Relaxed structures: P42/mnm SnO2(101) on P-3m1 MgI2(0001)

4 cells of SnO2(101) on 7 of MgI2(0001), with [12-1] along [5-4-10]; the film is strained by +0.2% and −4.1% in the plane and +1.6% along its normal. The learned potential PET-MAD placed the film on the substrate, for up to three pairs of terminations. DFT then relaxed up to 6 Å on each side of the interface, with the rest of the substrate held and the rest of the film rigid, and the same atoms of each slab alone.

The interface (42 I, 21 Mg, 112 O and 56 Sn atoms), relaxed in r2SCAN+rVV10:
231
Lattice="-2.0777 10.7959 0 -8.3107 -7.1972 0 0 0 51.2" pbc="T T F"
I -8.313 -2.403 6.755
I -4.158 -2.403 6.755
I -6.236 1.196 6.755
I -2.08 1.196 6.755
I -8.313 4.794 6.755
I -4.158 4.794 6.755
I -2.081 8.393 6.755
Mg -6.238 -3.604 8.409
Mg -8.316 -0.006 8.409
Mg -4.16 -0.006 8.409
Mg -0.005 -0.006 8.409
Mg -6.238 3.593 8.409
Mg -2.083 3.593 8.409
Mg -4.16 7.192 8.409
I -8.316 -4.802 10.07
I -6.238 -1.204 10.07
I -2.083 -1.204 10.07
I -8.316 2.395 10.07
I -4.16 2.395 10.07
I -6.238 5.993 10.07
I -2.083 5.993 10.07
I -8.311 -2.399 13.59
I -4.155 -2.399 13.59
I -6.233 1.2 13.59
I -2.078 1.199 13.59
I -8.311 4.798 13.59
I -4.155 4.798 13.59
I -2.078 8.397 13.59
Mg -6.233 -3.599 15.256
Mg -8.311 0 15.256
Mg -4.155 0 15.256
Mg 0 0 15.256
Mg -6.233 3.599 15.256
Mg -2.078 3.599 15.256
Mg -4.155 7.197 15.256
I -8.311 -4.798 16.921
I -6.233 -1.199 16.921
I -2.078 -1.2 16.921
I -8.311 2.399 16.921
I -4.155 2.399 16.921
I -6.233 5.998 16.921
I -2.078 5.998 16.921
I -4.186 -2.411 20.438
I -2.025 1.238 20.415
I -4.144 4.822 20.404
I -8.309 -2.37 20.549
I -6.276 1.187 20.466
I -8.336 4.817 20.513
I -2.038 8.423 20.502
Mg -4.13 0.019 22.035
Mg -6.215 3.602 22.086
Mg -2.103 3.622 22.123
Mg -4.159 7.217 22.088
Mg -6.224 -3.585 22.206
Mg -8.306 0.026 22.249
Mg -0.012 0.031 22.182
I -2.123 -1.15 23.711
I -4.139 2.384 23.678
I -6.187 5.938 23.76
I -2.158 6.051 23.823
I -8.339 -4.762 23.891
I -6.192 -1.223 23.858
I -8.292 2.417 23.892
O -4.529 -3.446 26.614
O -9.187 -2.267 26.61
O -7.644 0.13 26.607
O -0.336 0.103 26.581
O -5.06 1.346 26.611
O -3.453 3.724 26.588
O -8.162 4.965 26.575
O -4.009 8.506 26.647
Sn -7.862 -5.504 27.437
Sn -3.707 -1.902 27.483
Sn -7.529 -1.676 27.465
Sn -6.835 1.695 27.466
Sn -3.394 1.928 27.469
Sn -2.655 5.293 27.455
Sn -6.505 5.531 27.457
Sn -2.343 9.115 27.476
O -7.25 -3.633 28.168
O -5.598 -1.332 28.18
O -3.097 -0.029 28.168
O -1.444 2.241 28.165
O -8.717 2.255 28.182
O -6.22 3.571 28.164
O -4.558 5.85 28.163
O -2.05 7.161 28.172
O -7.28 -5.956 29.345
O -3.133 -2.353 29.378
O -7.904 -1.04 29.363
O -6.246 1.246 29.364
O -3.75 2.565 29.362
O -2.088 4.839 29.358
O -6.863 6.159 29.358
O -2.713 9.76 29.367
Sn -6.608 -4.187 30.101
Sn -6.059 -0.621 30.112
Sn -2.453 -0.583 30.111
Sn -9.175 2.98 30.109
Sn -5.572 3.015 30.105
Sn -1.897 2.976 30.104
Sn -5.016 6.572 30.106
Sn -1.412 6.61 30.107
O -8.403 -3.803 30.931
O -5.933 -2.457 30.929
O -4.249 -0.197 30.931
O -9.049 1.145 30.93
O -1.777 1.146 30.93
O -7.366 3.4 30.932
O -4.893 4.741 30.929
O -3.208 6.994 30.931
O -5.917 -4.811 31.973
O -9.033 -1.212 31.973
O -1.762 -1.212 31.973
O -6.581 0.142 31.976
O -4.878 2.386 31.973
O -9.698 3.741 31.976
O -2.426 3.741 31.976
O -5.542 7.34 31.976
Sn -8.917 -3.064 32.803
Sn -5.281 -3.064 32.803
Sn -8.397 0.535 32.803
Sn -4.761 0.535 32.803
Sn -1.125 0.535 32.803
Sn -7.878 4.134 32.803
Sn -4.242 4.133 32.803
Sn -3.722 7.732 32.803
O -7.096 -2.671 33.631
O -4.644 -1.317 33.633
O -2.941 0.928 33.631
O -7.76 2.282 33.633
O -0.488 2.281 33.633
O -6.057 4.527 33.631
O -3.605 5.88 33.633
O -1.902 8.125 33.631
O -4.618 -3.686 34.673
O -7.734 -0.087 34.673
O -0.462 -0.087 34.673
O -5.282 1.268 34.676
O -3.579 3.512 34.673
O -8.399 4.866 34.676
O -1.127 4.866 34.676
O -4.243 8.465 34.676
Sn -8.137 -5.537 35.503
Sn -7.617 -1.938 35.504
Sn -3.982 -1.939 35.503
Sn -7.098 1.66 35.503
Sn -3.462 1.66 35.504
Sn -6.579 5.259 35.504
Sn -2.943 5.259 35.503
Sn -2.423 8.857 35.504
O -7.5 -3.791 36.333
O -5.797 -1.546 36.331
O -3.344 -0.192 36.333
O -8.913 2.053 36.331
O -1.641 2.053 36.331
O -6.461 3.407 36.333
O -4.758 5.652 36.331
O -2.305 7.005 36.333
O -7.474 -6.159 37.373
O -3.319 -2.561 37.373
O -8.138 -1.206 37.376
O -6.435 1.038 37.373
O -3.983 2.393 37.376
O -2.28 4.637 37.373
O -7.099 5.991 37.376
O -2.944 9.59 37.376
Sn -6.838 -4.412 38.203
Sn -6.318 -0.813 38.203
Sn -2.683 -0.814 38.203
Sn -9.435 2.785 38.203
Sn -5.799 2.785 38.203
Sn -2.163 2.785 38.203
Sn -5.28 6.384 38.203
Sn -1.644 6.384 38.203
O -8.653 -4.019 39.031
O -6.201 -2.666 39.033
O -4.498 -0.42 39.031
O -9.317 0.933 39.033
O -2.045 0.933 39.033
O -7.614 3.178 39.031
O -5.162 4.532 39.033
O -3.459 6.777 39.031
O -6.185 -5.018 40.074
O -9.301 -1.42 40.074
O -2.029 -1.42 40.074
O -6.827 -0.075 40.072
O -5.146 2.179 40.074
O -9.944 3.523 40.072
O -2.672 3.523 40.072
O -5.788 7.122 40.072
Sn -5.506 -3.295 40.904
Sn -8.623 0.303 40.904
Sn -5.024 0.348 40.903
Sn -1.351 0.303 40.904
Sn -8.141 3.946 40.903
Sn -4.467 3.902 40.904
Sn -0.869 3.946 40.903
Sn -3.985 7.545 40.903
O -7.329 -2.84 41.639
O -4.838 -1.521 41.64
O -3.174 0.759 41.639
O -7.954 2.078 41.64
O -0.683 2.078 41.64
O -6.29 4.357 41.639
O -3.799 5.676 41.64
O -2.135 7.956 41.639
O -4.853 -3.844 42.839
O -7.969 -0.245 42.839
O -0.698 -0.245 42.839
O -5.475 1.076 42.837
O -3.814 3.353 42.839
O -8.591 4.675 42.837
O -1.32 4.675 42.837
O -4.436 8.274 42.837
Sn -8.412 -5.557 43.546
Sn -7.678 -2.206 43.546
Sn -4.257 -1.959 43.546
Sn -3.523 1.392 43.546
Sn -7.373 1.64 43.546
Sn -6.64 4.991 43.546
Sn -3.218 5.238 43.546
Sn -2.484 8.589 43.546
O -7.601 -4.003 44.424
O -6.025 -1.622 44.423
O -3.446 -0.405 44.424
O -9.141 1.977 44.423
O -1.87 1.977 44.423
O -6.562 3.194 44.424
O -4.986 5.575 44.423
O -2.407 6.792 44.424

The strained slab of P42/mnm SnO2(101) alone (112 O and 56 Sn atoms), relaxed in r2SCAN+rVV10:
168
Lattice="-2.0777 10.7959 0 -8.3107 -7.1972 0 0 0 32" pbc="T T F"
O -4.496 -3.468 7.087
O -9.201 -2.233 7.088
O -7.612 0.131 7.087
O -0.341 0.131 7.088
O -5.046 1.365 7.088
O -3.457 3.729 7.087
O -8.162 4.964 7.088
O -4.007 8.563 7.088
Sn -7.851 -5.508 7.962
Sn -3.696 -1.909 7.961
Sn -7.543 -1.664 7.961
Sn -6.812 1.689 7.961
Sn -3.388 1.934 7.961
Sn -2.657 5.288 7.961
Sn -6.505 5.533 7.961
Sn -2.349 9.132 7.961
O -7.26 -3.623 8.668
O -5.595 -1.348 8.668
O -3.105 -0.026 8.668
O -8.711 2.25 8.668
O -1.44 2.251 8.668
O -6.221 3.573 8.668
O -4.556 5.85 8.668
O -2.066 7.172 8.668
O -7.271 -5.952 9.86
O -3.116 -2.353 9.859
O -7.901 -1.026 9.858
O -6.232 1.246 9.86
O -3.745 2.572 9.858
O -2.077 4.844 9.859
O -6.862 6.171 9.858
O -2.706 9.77 9.858
Sn -6.605 -4.178 10.602
Sn -6.05 -0.62 10.603
Sn -2.449 -0.579 10.602
Sn -9.166 2.978 10.603
Sn -5.566 3.02 10.602
Sn -1.895 2.978 10.603
Sn -5.011 6.577 10.603
Sn -1.411 6.618 10.602
O -8.399 -3.798 11.429
O -5.929 -2.451 11.427
O -4.243 -0.199 11.429
O -9.045 1.148 11.427
O -1.773 1.148 11.427
O -7.36 3.399 11.429
O -4.89 4.747 11.427
O -3.204 6.998 11.429
O -5.911 -4.806 12.469
O -9.027 -1.208 12.469
O -1.755 -1.208 12.469
O -6.575 0.147 12.472
O -4.872 2.391 12.469
O -9.691 3.746 12.472
O -2.42 3.746 12.472
O -5.536 7.344 12.472
Sn -8.91 -3.059 13.3
Sn -5.274 -3.059 13.3
Sn -8.391 0.539 13.3
Sn -4.755 0.54 13.3
Sn -1.119 0.539 13.3
Sn -7.871 4.138 13.3
Sn -4.236 4.138 13.3
Sn -3.716 7.737 13.3
O -7.09 -2.666 14.127
O -4.637 -1.313 14.13
O -2.934 0.932 14.127
O -7.754 2.286 14.13
O -0.482 2.286 14.13
O -6.051 4.531 14.127
O -3.598 5.885 14.13
O -1.895 8.13 14.127
O -4.611 -3.681 15.169
O -7.728 -0.083 15.169
O -0.456 -0.083 15.169
O -5.276 1.272 15.172
O -3.573 3.516 15.169
O -8.392 4.871 15.172
O -1.12 4.871 15.172
O -4.237 8.469 15.172
Sn -8.131 -5.533 16
Sn -7.611 -1.934 16
Sn -3.975 -1.934 16
Sn -7.092 1.664 16
Sn -3.456 1.665 16
Sn -6.572 5.263 16
Sn -2.937 5.263 16
Sn -2.417 8.862 16
O -7.493 -3.786 16.83
O -5.791 -1.541 16.827
O -3.338 -0.187 16.83
O -8.907 2.058 16.827
O -1.635 2.058 16.827
O -6.455 3.411 16.83
O -4.752 5.656 16.827
O -2.299 7.01 16.83
O -7.468 -6.155 17.869
O -3.312 -2.556 17.869
O -8.132 -1.201 17.872
O -6.429 1.042 17.869
O -3.977 2.397 17.872
O -2.273 4.641 17.869
O -7.093 5.996 17.872
O -2.938 9.594 17.872
Sn -6.832 -4.408 18.7
Sn -6.312 -0.809 18.7
Sn -2.676 -0.809 18.7
Sn -9.428 2.79 18.7
Sn -5.793 2.789 18.7
Sn -2.157 2.79 18.7
Sn -5.273 6.388 18.7
Sn -1.637 6.388 18.7
O -8.647 -4.015 19.527
O -6.194 -2.661 19.53
O -4.491 -0.416 19.527
O -9.311 0.938 19.53
O -2.039 0.938 19.53
O -7.608 3.183 19.527
O -5.155 4.536 19.53
O -3.453 6.781 19.527
O -6.178 -5.014 20.57
O -9.295 -1.415 20.57
O -2.023 -1.415 20.57
O -6.821 -0.071 20.568
O -5.139 2.184 20.57
O -9.937 3.528 20.568
O -2.666 3.528 20.568
O -5.782 7.127 20.568
Sn -5.5 -3.291 21.4
Sn -8.616 0.308 21.4
Sn -1.345 0.308 21.4
Sn -5.018 0.352 21.399
Sn -4.461 3.907 21.4
Sn -8.134 3.951 21.399
Sn -0.863 3.951 21.399
Sn -3.979 7.549 21.399
O -7.323 -2.835 22.136
O -4.832 -1.516 22.136
O -3.167 0.763 22.136
O -7.948 2.082 22.136
O -0.676 2.082 22.136
O -6.284 4.362 22.136
O -3.793 5.681 22.136
O -2.128 7.96 22.136
O -4.847 -3.839 23.336
O -7.963 -0.241 23.336
O -0.691 -0.241 23.336
O -5.469 1.081 23.333
O -3.808 3.358 23.336
O -8.585 4.68 23.333
O -1.313 4.679 23.333
O -4.43 8.278 23.333
Sn -8.406 -5.553 24.043
Sn -7.672 -2.202 24.043
Sn -4.25 -1.954 24.043
Sn -3.517 1.397 24.043
Sn -7.367 1.644 24.043
Sn -6.633 4.995 24.043
Sn -3.212 5.243 24.043
Sn -2.478 8.594 24.043
O -7.595 -3.999 24.921
O -6.018 -1.618 24.919
O -3.439 -0.4 24.921
O -9.135 1.981 24.919
O -1.863 1.981 24.919
O -6.556 3.198 24.921
O -4.98 5.58 24.919
O -2.401 6.797 24.921
